Relaxed crystal structures

Li2MoTe3 (Amm2), relaxed in r2SCAN:
{"group": "Amm2", "cell": {"a": 12.066, "b": 3.901, "c": 6.509}, "sites": [["Li", "4c", 0.3746, 0, 0], ["Mo", "2a", 0, 0, 0.3375], ["Te", "2b", 0.5, 0, 0.6589], ["Te", "4c", 0.1393, 0, 0.0007]]}

Li2MoTe3 (C2/m), relaxed in r2SCAN:
{"group": "C2/m", "cell": {"a": 20.961, "b": 3.615, "c": 8.926, "beta": 124.55}, "sites": [["Li", "2a", 0, 0, 0], ["Li", "2c", 0, 0, 0.5], ["Li", "4i", 0.3376, 0, 0.5522], ["Mo", "4i", 0.3107, 0, 0.0098], ["Te", "4i", 0.174, 0, 0.2126], ["Te", "4i", 0.481, 0, 0.2259], ["Te", "4i", 0.8363, 0, 0.2642]]}

Li2MoTe3 (Cm), relaxed in r2SCAN:
{"group": "Cm", "cell": {"a": 20.222, "b": 11.729, "c": 7.511, "beta": 103.9}, "sites": [["Mo", "2a", 0.4156, 0, 0], ["Mo", "4b", 0.2889, 0.1284, 0.0044], ["Mo", "2a", 0.7579, 0, 0.0338], ["Mo", "4b", 0.6218, 0.1314, 0.0374], ["Li", "2a", 0.0943, 0, 0.0604], ["Li", "4b", 0.9483, 0.1402, 0.0253], ["Te", "2a", 0.0133, 0, 0.3253], ["Te", "2a", 0.3576, 0, 0.2799], ["Te", "2a", 0.6923, 0, 0.3081], ["Te", "4b", 0.0165, 0.3487, 0.2223], ["Te", "4b", 0.3418, 0.3242, 0.22], ["Te", "4b", 0.6947, 0.3233, 0.2445], ["Te", "2a", 0.8519, 0, 0.781], ["Te", "4b", 0.0427, 0.1891, 0.8107], ["Te", "2a", 0.1926, 0, 0.7954], ["Te", "4b", 0.3647, 0.1653, 0.769], ["Te", "2a", 0.5273, 0, 0.8104], ["Te", "4b", 0.7055, 0.1809, 0.8133], ["Li", "2a", 0.9732, 0, 0.6691], ["Li", "2a", 0.2621, 0, 0.5161], ["Li", "2a", 0.5773, 0, 0.4983], ["Li", "4b", 0.9661, 0.2134, 0.4561], ["Li", "4b", 0.2858, 0.3349, 0.5244], ["Li", "4b", 0.6099, 0.3408, 0.513]]}

Li2MoTe3 (Pc), relaxed in r2SCAN:
{"group": "Pc", "cell": {"a": 6.215, "b": 42.464, "c": 6.986, "beta": 90.36}, "sites": [["Mo", "2a", 0.25, 0, 0.125], ["Mo", "2a", 0.75, 0, 0.375], ["Te", "2a", 0.5814, 0.0423, 0.1245], ["Te", "2a", 0.5815, 0.0423, 0.6246], ["Te", "2a", 0.0814, 0.0423, 0.3745], ["Te", "2a", 0.0814, 0.0423, 0.8746], ["Te", "2a", 0.2534, 0.1319, 0.126], ["Te", "2a", 0.2513, 0.1315, 0.6257], ["Te", "2a", 0.752, 0.1316, 0.3751], ["Te", "2a", 0.7527, 0.1319, 0.8754], ["Mo", "2a", 0.5855, 0.1743, 0.1262], ["Mo", "2a", 0.5819, 0.1739, 0.6232], ["Mo", "2a", 0.0824, 0.174, 0.3763], ["Mo", "2a", 0.0853, 0.1741, 0.8747], ["Te", "2a", 0.2537, 0.2164, 0.1272], ["Te", "2a", 0.2515, 0.2164, 0.6252], ["Te", "2a", 0.7522, 0.2167, 0.3768], ["Te", "2a", 0.7524, 0.2162, 0.8731], ["Li", "2a", 0.3193, 0.2897, 0.2506], ["Li", "2a", 0.7907, 0.2864, 0.7783], ["Te", "2a", -0.0916, 0.3085, 0.1296], ["Te", "2a", 0.4124, 0.3087, 0.6249], ["Li", "2a", 0.1529, 0.3491, 0.3899], ["Li", "2a", 0.6623, 0.3463, 0.3838], ["Li", "2a", 0.1583, 0.3455, 0.8794], ["Li", "2a", 0.655, 0.3493, 0.8854], ["Te", "2a", 0.406, 0.3853, 0.1344], ["Te", "2a", -0.0925, 0.3859, 0.6347], ["Li", "2a", 0.1573, 0.4239, 0.3844], ["Li", "2a", 0.6571, 0.4235, 0.3835], ["Li", "2a", 0.1578, 0.4235, 0.8844], ["Li", "2a", 0.6568, 0.4239, 0.8851], ["Te", "2a", -0.0924, 0.4618, 0.1342], ["Te", "2a", 0.4078, 0.4619, 0.6341], ["Li", "2a", 0.1576, 0.5002, 0.3841], ["Li", "2a", 0.6578, 0.4998, 0.3841]]}

Li2MoTe3 (P-1), relaxed in r2SCAN:
{"group": "P-1", "cell": {"a": 6.386, "b": 42.495, "c": 6.898, "alpha": 92.3, "beta": 90, "gamma": 88.31}, "sites": [["Mo", "2i", 0.1805, 0.0021, 0.1255], ["Mo", "2i", 0.1805, 0.0021, 0.6255], ["Te", "2i", 0.0697, 0.0484, 0.3869], ["Te", "2i", 0.0697, 0.0484, 0.8869], ["Te", "2i", 0.5632, 0.0347, 0.1336], ["Te", "2i", 0.5632, 0.0348, 0.6336], ["Te", "2i", 0.6399, 0.1293, 0.4062], ["Te", "2i", 0.6399, 0.1293, 0.9076], ["Te", "2i", 0.1466, 0.1428, 0.1602], ["Te", "2i", 0.1447, 0.1427, 0.6602], ["Mo", "2i", 0.5304, 0.1758, 0.1684], ["Mo", "2i", 0.5291, 0.1753, 0.6683], ["Mo", "2i", 0.8894, 0.1798, 0.4192], ["Mo", "2i", 0.8894, 0.1798, 0.9195], ["Te", "2i", 0.2718, 0.212, 0.4273], ["Te", "2i", 0.2718, 0.212, 0.9274], ["Te", "2i", 0.7835, 0.2263, 0.1808], ["Te", "2i", 0.7738, 0.226, 0.6808], ["Li", "2i", 0.2911, 0.2801, 0.4453], ["Li", "2i", 0.293, 0.2801, 0.9444], ["Te", "2i", 0.0466, 0.311, 0.7033], ["Te", "2i", 0.5222, 0.3114, 0.2034], ["Li", "2i", 0.2769, 0.3501, -0.0388], ["Li", "2i", 0.277, 0.3501, 0.4649], ["Li", "2i", 0.7789, 0.3455, -0.0382], ["Li", "2i", 0.7789, 0.3455, 0.4619], ["Te", "2i", 0.0167, 0.3865, 0.222], ["Te", "2i", 0.526, 0.3865, 0.722], ["Li", "2i", 0.2643, 0.4241, -0.0183], ["Li", "2i", 0.2644, 0.4241, 0.4809], ["Li", "2i", 0.7644, 0.4239, -0.019], ["Li", "2i", 0.7644, 0.4239, 0.4815], ["Te", "2i", 0.0077, 0.4622, 0.7407], ["Te", "2i", 0.5066, 0.4622, 0.2407], ["Li", "2i", 0.25, 0.5001, -0.0002], ["Li", "2i", 0.25, 0.5001, 0.5003]]}

Li2MoTe3 (P-1), relaxed in r2SCAN:
{"group": "P-1", "cell": {"a": 6.397, "b": 45.242, "c": 6.874, "alpha": 92.13, "beta": 90, "gamma": 90.01}, "sites": [["Mo", "2i", 0.1811, 0.002, 0.1255], ["Mo", "2i", 0.1811, 0.002, 0.6255], ["Te", "2i", 0.0789, 0.0454, 0.3861], ["Te", "2i", 0.079, 0.0454, 0.8861], ["Te", "2i", 0.5696, 0.0327, 0.133], ["Te", "2i", 0.5696, 0.0327, 0.633], ["Te", "2i", 0.6621, 0.1215, 0.4045], ["Te", "2i", 0.6622, 0.1215, 0.9048], ["Te", "2i", 0.1703, 0.1343, 0.1578], ["Te", "2i", 0.1705, 0.1344, 0.6578], ["Mo", "2i", 0.5587, 0.1649, 0.1653], ["Mo", "2i", 0.5594, 0.1649, 0.6653], ["Mo", "2i", 0.9215, 0.169, 0.4158], ["Mo", "2i", 0.9215, 0.169, 0.9168], ["Te", "2i", 0.3107, 0.1995, 0.4242], ["Te", "2i", 0.3107, 0.1995, 0.9232], ["Te", "2i", 0.8167, 0.2124, 0.1769], ["Te", "2i", 0.8185, 0.2124, 0.6769], ["Te", "2i", 0.2498, 0.287, 0.1981], ["Li", "2i", 0.028, 0.3226, -0.0074], ["Li", "2i", 0.0279, 0.3226, 0.4209], ["Li", "2i", 0.4719, 0.3225, -0.0076], ["Li", "2i", 0.4718, 0.3225, 0.421], ["Te", "2i", 0.7497, 0.3584, 0.2155], ["Te", "2i", 0.2499, 0.3562, 0.715], ["Li", "2i", 0.0013, 0.3931, -0.0275], ["Li", "2i", 0.0013, 0.3931, 0.4754], ["Li", "2i", 0.4984, 0.3931, -0.0275], ["Li", "2i", 0.4984, 0.3931, 0.4754], ["Te", "2i", 0.2499, 0.4288, 0.2327], ["Te", "2i", 0.7499, 0.4287, 0.7326], ["Li", "2i", -0.0003, 0.4644, -0.0081], ["Li", "2i", -0.0003, 0.4644, 0.4908], ["Li", "2i", 0.5002, 0.4644, -0.0081], ["Li", "2i", 0.5002, 0.4644, 0.4907], ["Te", "2i", 0.75, 0.5001, 0.25]]}

Li2MoTe3 (Pma2), relaxed in r2SCAN:
{"group": "Pma2", "cell": {"a": 6.948, "b": 42.425, "c": 6.34}, "sites": [["Li", "2a", 0, 0, 0], ["Li", "2a", 0, 0, 0.4993], ["Li", "4d", 0, 0.0762, 0.5001], ["Li", "4d", 0.0002, 0.076, 0.9994], ["Li", "4d", 0, 0.8453, 0.4998], ["Li", "4d", 0.0008, 0.7798, 0.9989], ["Li", "4d", 0.0017, 0.85, 0.0016], ["Mo", "2b", 0, 0.5, 0.6822], ["Mo", "2c", 0.25, 0.3246, 0.7823], ["Mo", "2c", 0.25, 0.5, 0.1833], ["Mo", "2c", 0.25, 0.6749, 0.7838], ["Mo", "4d", 0.0002, 0.3204, 0.4226], ["Te", "2c", 0.25, 0.0378, 0.75], ["Te", "2c", 0.25, 0.1136, 0.2546], ["Te", "2c", 0.25, 0.1887, 0.7637], ["Te", "2c", 0.25, 0.2741, 0.5188], ["Te", "2c", 0.25, 0.3577, 0.1739], ["Te", "2c", 0.25, 0.4579, 0.8533], ["Te", "2c", 0.25, 0.5421, 0.8533], ["Te", "2c", 0.25, 0.6422, 0.1758], ["Te", "2c", 0.25, 0.7257, 0.5285], ["Te", "2c", 0.25, 0.8108, 0.2387], ["Te", "2c", 0.25, 0.8864, 0.7452], ["Te", "2c", 0.25, 0.9621, 0.2493], ["Te", "4d", 0, 0.2883, 0.0326], ["Te", "4d", 0, 0.4578, 0.3525], ["Te", "4d", 0.0007, 0.3709, 0.6823]]}

Li2MoTe3 (P1), relaxed in r2SCAN:
{"group": "P1", "cell": {"a": 9.352, "b": 9.387, "c": 15.421, "alpha": 88.32, "beta": 92.45, "gamma": 119.89}, "sites": [["Mo", "1a", 0.3333, 0.6667, 0], ["Mo", "1a", 0.4745, 0.0922, 0.0017], ["Mo", "1a", 0.6185, 0.5236, 0.0009], ["Mo", "1a", 0.7614, 0.9518, 0.0008], ["Mo", "1a", 0.9012, 0.3784, 0.0014], ["Mo", "1a", 0.0465, 0.8075, 0.0008], ["Mo", "1a", 0.1902, 0.2346, 0.0014], ["Te", "1a", 0.0061, -0.0045, 0.118], ["Te", "1a", 0.1491, 0.4251, 0.1156], ["Te", "1a", 0.2913, 0.8523, 0.1183], ["Te", "1a", 0.4369, 0.2824, 0.118], ["Te", "1a", 0.5782, 0.7123, 0.1176], ["Te", "1a", 0.7202, 0.1386, 0.1188], ["Te", "1a", 0.8628, 0.5686, 0.1178], ["Te", "1a", -0.0077, 0.0005, 0.8842], ["Te", "1a", 0.1339, 0.4271, 0.8851], ["Te", "1a", 0.277, 0.8581, 0.8838], ["Te", "1a", 0.4221, 0.2866, 0.8852], ["Te", "1a", 0.5648, 0.7164, 0.8837], ["Te", "1a", 0.7047, 0.1435, 0.8849], ["Te", "1a", 0.8488, 0.5712, 0.8846], ["Te", "1a", 0.4479, -0.003, 0.3753], ["Te", "1a", -0.0606, 0.4774, 0.3739], ["Te", "1a", 0.4411, 0.4811, 0.373], ["Te", "1a", 0.2942, 0.6535, 0.6193], ["Te", "1a", 0.7948, 0.6548, 0.6143], ["Te", "1a", 0.291, 0.1524, 0.6226], ["Te", "1a", 0.7955, 0.1508, 0.6229], ["Li", "1a", 0.6, 0.3121, 0.3171], ["Li", "1a", 0.1477, 0.404, 0.3032], ["Li", "1a", 0.2917, 0.6763, 0.4293], ["Li", "1a", 0.7596, 0.6086, 0.4348], ["Li", "1a", 0.3291, 0.1741, 0.443], ["Li", "1a", 0.7537, 0.1719, 0.4431], ["Li", "1a", -0.0409, -0.0121, 0.5898], ["Li", "1a", 0.4535, -0.0195, 0.5534], ["Li", "1a", -0.0328, 0.4876, 0.5527], ["Li", "1a", 0.4469, 0.4892, 0.5522], ["Li", "1a", 0.6305, 0.3203, 0.6614], ["Li", "1a", 0.1336, 0.329, 0.673], ["Li", "1a", 0.6215, 0.8104, 0.6707], ["Li", "1a", 0.1355, 0.8157, 0.668]]}

Li2MoTe3 (C2/m), relaxed in r2SCAN:
{"group": "C2/m", "cell": {"a": 6.95, "b": 11.73, "c": 7.452, "beta": 107.96}, "sites": [["Li", "2a", 0, 0, 0], ["Li", "2d", 0, 0.5, 0.5], ["Li", "4h", 0, 0.1843, 0.5], ["Mo", "4g", 0, 0.3678, 0], ["Te", "4i", 0.7499, 0, 0.2652], ["Te", "8j", 0.2435, 0.1795, 0.2122]]}
